Relaxed structures from a DFT study of interstitial H in amorphous In-Ga oxide (In:Ga = 2:1)

They can include metastable forms and reference structures, such as a clean host or a free molecule. Learned potentials proposed many of the starting structures, and made any amorphous part.

A periodic cell (Ga24HIn48O108, charge -1), relaxed in HSE06:
181
Lattice="13.2815 0 0 0 13.2815 0 0 0 13.2815" pbc="T T T"
O 3.265 0.601 0.096
O 8.225 4.756 0.14
Ga 1.726 1.655 0.242
In 9.805 6.133 0.188
O 12.64 9.179 0.189
In 0.215 11.116 0.22
Ga 7.202 11.738 0.247
In 8.563 1.452 0.284
O 5.383 3.885 0.298
O 8.833 12.628 0.316
In 11.983 0.806 0.472
In 4.882 1.839 0.503
O 7.055 7.57 0.542
In 3.302 8.631 0.537
Ga 12.674 4.165 0.647
In 3.312 4.874 0.589
In 3.665 11.97 0.595
O 0.024 2.404 0.705
O 4.419 6.679 0.706
O 2.175 10.496 0.73
O 2.803 2.918 1.222
O 5.668 12.104 1.157
Ga 6.934 4.22 1.32
O 10.385 1.682 1.408
In 8.62 8.683 1.452
O 11.803 12.287 1.499
O 12.538 6.893 1.685
O 4.931 9.253 1.666
O 7.738 10.586 1.69
O 7.65 2.569 1.83
In 9.626 11.744 2.114
O 9.705 6.809 2.191
In 12.087 8.85 2.189
O 11.92 4.285 2.316
In 5.717 7.366 2.312
O 2.178 8.161 2.313
O 10.227 9.726 2.331
O 2.601 5.172 2.499
O 5.022 1.52 2.551
O 0.097 10.494 2.581
O 6.663 5.445 2.659
O 3.353 11.879 2.715
In 5.759 10.781 2.85
In 2.196 10.161 2.99
In 10.675 2.825 3.101
In 6.937 1.148 3.209
Ga 2.696 3.355 3.156
O 8.602 13.211 3.249
Ga 12.477 11.995 3.251
In 11.48 6.024 3.354
Ga 2.621 6.759 3.388
O 7.386 8.156 3.388
O 2.26 1.463 3.478
In 3.894 0.241 3.76
In 8.323 6.258 3.759
O 9.637 4.601 3.934
O 4.4 7.008 3.971
O 10.826 11.749 4.021
O 5.907 12.682 4.045
O 12.26 1.773 4.102
O 11.877 8.054 4.169
H 4.315 8.905 4.22
O 4.082 9.848 4.163
O 1.215 3.531 4.316
O 4.188 3.777 4.297
O 0.452 12.668 4.391
Ga 0.784 1.612 4.531
O 1.397 6.615 4.763
O 6.453 10.285 4.8
O 6.845 2.395 4.891
O 9.857 2.082 4.971
O 1.704 9.824 5.012
In 9.597 13.18 5.035
In 10.699 9.595 5.136
In 5.121 5.479 5.224
Ga 7.652 8.946 5.174
Ga 0.809 4.941 5.349
O 12.264 5.314 5.267
Ga 5.072 2.566 5.376
O 9.098 7.656 5.374
In 8.461 3.623 5.46
O 7.217 5.429 5.492
O 8.845 10.467 5.462
In 0.29 8.258 5.606
Ga 0.7 11.313 5.65
Ga 6.499 11.92 5.616
O 4.331 0.952 5.703
O 12.604 10.147 5.769
Ga 11.727 1.835 5.902
In 3.547 10.252 6.23
O 0.37 1.513 6.365
O 11.051 0.221 6.468
O 7.99 12.756 6.464
O 2.136 11.875 6.694
O 4.992 3.689 6.849
O 3.875 6.144 6.785
O 6.844 8.252 6.809
Ga 11.476 5.694 6.891
O 5.154 11.658 6.885
O 9.75 5.042 6.971
O 11.977 7.522 7.025
O 1.259 4.542 7.088
O 11.618 3.169 7.224
In 8.332 6.695 7.171
Ga 3.351 7.832 7.295
O 10.475 9.972 7.281
Ga 8.978 11.01 7.303
O 1.497 7.955 7.384
O 8.303 2.804 7.485
In 4.604 0.216 7.718
In 1.196 0.181 7.807
In 3.206 4.444 7.901
O 2.89 1.282 8.141
Ga 9.962 3.416 8.114
O 13.041 11.937 8.195
In 8.264 0.705 8.328
Ga 10.996 8.621 8.28
In 6 9.429 8.304
In 6.44 3.555 8.402
O 6.191 1.384 8.476
In 0.077 3.346 8.473
O 7.214 5.534 8.487
O 7.653 10.606 8.489
In 11.445 13.224 8.474
O 12.259 5.468 8.608
O 9.633 12.24 8.624
In 0.222 7.152 8.787
O 9.621 7.508 8.761
O 10.173 1.583 8.964
O 4.177 7.759 9.016
O 13.124 1.226 9.228
O 2.031 3.463 9.396
O 4.712 4.589 9.391
O 12.475 8.94 9.377
In 5.744 6.486 9.523
O 4.941 10.475 9.694
In 0.348 10.728 9.742
O 9.98 4.045 9.842
O 4.346 13.146 9.92
O 1.637 6.398 10.05
O 2.254 10.02 10.018
O 6.787 8.289 10.104
In 2.943 1.552 10.206
O 7.783 13.273 10.249
In 8.446 11.348 10.299
O 1.673 12.69 10.289
Ga 3.404 11.546 10.373
O 6.749 3.25 10.53
O 12.684 3.758 10.562
In 2.833 8.065 10.624
O 9.786 9.791 10.577
In 11.343 5.464 10.675
In 8.745 7.967 10.68
In 6.125 1.053 10.786
In 10.975 2.35 10.791
In 1.423 4.487 11.138
Ga 0.384 0.499 11.185
Ga 5.01 4.091 11.278
O 9.326 6.087 11.312
O 4.487 2.279 11.38
In 8.327 4.228 11.388
O 12.207 7.209 11.418
Ga 5.506 10.005 11.384
O 6.065 5.737 11.471
O 12.63 10.962 11.529
O 11.867 0.719 11.644
O 1.485 1.996 11.65
In 11.42 9.192 11.744
O 3.357 4.807 11.842
O 4.677 8.413 11.931
O 7.1 10.77 11.922
O 9.299 2.447 11.955
O 4.122 11.125 12.036
O 1.962 7.887 12.477
Ga 5.743 7.041 12.696
O 6.572 0.961 12.845
O 11.316 4.825 12.824
O 9.719 8.235 12.88
O 0.851 5.074 13.13
In 0.175 7.117 13.122
O 0.635 13.185 13.127

A periodic cell (Ga24In48O108), relaxed in r2SCAN:
180
Lattice="13.2815 0 0 0 13.2815 0 0 0 13.2815" pbc="T T T"
O 8.228 4.807 0.121
O 12.662 9.173 0.104
In 9.849 6.161 0.211
Ga 7.087 12.011 0.206
In 8.607 1.491 0.266
Ga 1.761 1.576 0.304
O 5.385 3.842 0.267
In 0.262 11.121 0.255
O 8.852 12.678 0.313
In 12.009 0.803 0.52
In 4.934 1.791 0.545
In 3.523 12.005 0.505
In 3.326 4.842 0.581
O 7.017 7.646 0.552
In 3.246 8.523 0.604
O 2.192 10.342 0.59
O 0.077 2.392 0.743
Ga 12.668 4.146 0.696
O 4.434 6.655 0.68
O 10.45 1.93 1.238
O 5.508 11.999 1.178
O 2.841 2.869 1.278
Ga 6.933 4.234 1.287
In 8.607 8.743 1.407
O 12.434 6.843 1.54
O 7.522 2.518 1.737
O 7.753 10.678 1.664
O 11.749 12.357 1.657
O 4.773 9.195 1.889
In 12.068 8.802 2.112
In 9.622 11.786 2.121
O 9.67 6.873 2.192
O 2.301 12.431 2.16
O 11.921 4.271 2.352
In 5.654 7.331 2.374
O 2.114 8.239 2.426
O 2.588 5.226 2.479
O 10.202 9.704 2.489
O 0.03 10.481 2.535
O 5.049 1.284 2.577
O 6.67 5.441 2.643
In 5.862 10.703 2.839
In 2.151 10.381 2.914
O 8.962 0.267 3.119
In 10.642 2.798 3.098
In 7.009 1.033 3.203
Ga 2.66 3.415 3.172
In 11.456 6.002 3.368
Ga 2.631 6.799 3.438
O 7.311 8.222 3.396
Ga 12.459 11.932 3.407
In 3.657 0.065 3.536
O 2.313 1.576 3.656
In 8.303 6.307 3.74
O 3.937 11.306 3.79
O 9.623 4.642 3.901
O 6.551 12.405 3.996
O 12.234 1.721 4.088
O 4.394 6.917 4.051
O 11.888 7.987 4.101
O 1.104 3.603 4.228
O 10.736 11.653 4.15
O 4.194 3.734 4.256
Ga 0.751 1.669 4.527
O 0.437 12.63 4.54
O 6.906 2.382 4.792
O 1.422 6.606 4.821
In 10.568 9.543 4.909
In 9.635 0.005 5.046
O 9.906 2.188 5.045
O 5.804 9.929 4.963
O 1.985 9.868 5.067
Ga 5.1 2.426 5.195
Ga 7.351 8.822 5.236
O 12.262 5.336 5.304
In 5.077 5.399 5.305
O 9.044 7.767 5.349
In 8.439 3.672 5.441
Ga 0.799 4.938 5.381
O 4.503 0.739 5.512
O 7.213 5.474 5.508
In 0.331 8.265 5.547
O 12.687 10.117 5.532
O 8.271 10.465 5.58
Ga 6.74 11.634 5.62
In 3.83 10.677 5.745
Ga 0.77 11.307 5.842
Ga 11.732 1.918 5.91
O 11.122 0.271 6.448
O 0.388 1.645 6.377
O 8.165 12.788 6.556
O 5.088 3.514 6.741
O 2.334 11.997 6.71
O 3.757 5.842 6.908
Ga 11.502 5.758 6.921
O 6.742 8.109 6.899
O 9.772 5.106 6.977
O 11.959 7.595 7.02
O 10.42 10.055 6.973
O 5.362 11.579 6.951
O 1.29 4.457 7.087
O 11.624 3.249 7.23
In 8.349 6.697 7.192
Ga 8.962 11.093 7.341
O 1.426 8.094 7.375
O 8.328 2.832 7.455
In 4.705 0.236 7.583
In 1.32 0.32 7.732
In 3.235 3.932 7.82
Ga 2.874 7.093 7.852
O 13.203 11.938 7.909
O 3.05 1.52 8.019
Ga 9.963 3.463 8.095
Ga 10.934 8.764 8.112
In 8.353 0.734 8.338
In 6.473 3.519 8.38
In 6.073 9.398 8.392
In 11.538 13.216 8.419
O 6.266 1.354 8.469
In 0.05 3.389 8.476
O 7.282 5.486 8.543
O 12.32 5.535 8.631
O 7.733 10.588 8.593
O 9.606 7.65 8.71
O 9.783 12.181 8.716
O 4.302 7.887 8.841
O 10.231 1.604 8.913
In 0.106 7.346 8.927
O 13.148 1.166 9.216
O 4.706 4.509 9.329
O 12.344 9.179 9.302
In 5.728 6.448 9.449
O 1.969 3.376 9.451
O 2.001 6.677 9.542
In 0.403 10.856 9.627
O 4.976 10.456 9.73
O 4.362 13.138 9.744
O 9.969 4.071 9.827
O 2.283 10.096 9.938
In 2.964 1.468 10.208
O 6.793 8.227 10.151
O 1.715 12.784 10.201
O 7.889 0.058 10.279
Ga 3.463 11.568 10.262
In 8.522 11.41 10.385
O 6.747 3.242 10.535
O 12.646 3.703 10.564
In 2.984 8.237 10.619
O 9.817 9.829 10.604
In 11.36 5.457 10.656
In 8.771 8.017 10.689
In 6.165 1.041 10.752
In 10.906 2.326 10.794
O 12.44 7.227 11.143
Ga 0.343 0.474 11.176
Ga 4.984 4.061 11.224
O 4.524 2.233 11.327
In 1.371 4.101 11.315
In 8.292 4.317 11.341
O 9.387 6.136 11.304
O 6.003 5.74 11.443
Ga 5.526 10.11 11.458
O 12.745 11.048 11.468
In 11.529 9.258 11.612
O 11.838 0.725 11.671
O 1.471 1.961 11.682
O 3.305 4.715 11.815
O 9.191 2.479 11.882
O 4.695 8.504 11.985
O 7.112 10.871 11.967
O 4.124 11.253 11.963
O 2.024 7.737 12.394
Ga 5.76 7.072 12.671
O 11.384 4.891 12.806
O 6.567 0.7 12.858
O 9.802 8.266 12.884
In 0.189 7.072 13.039
O 0.635 13.168 13.083
O 3.326 0.66 13.158
O 0.866 5.019 13.16
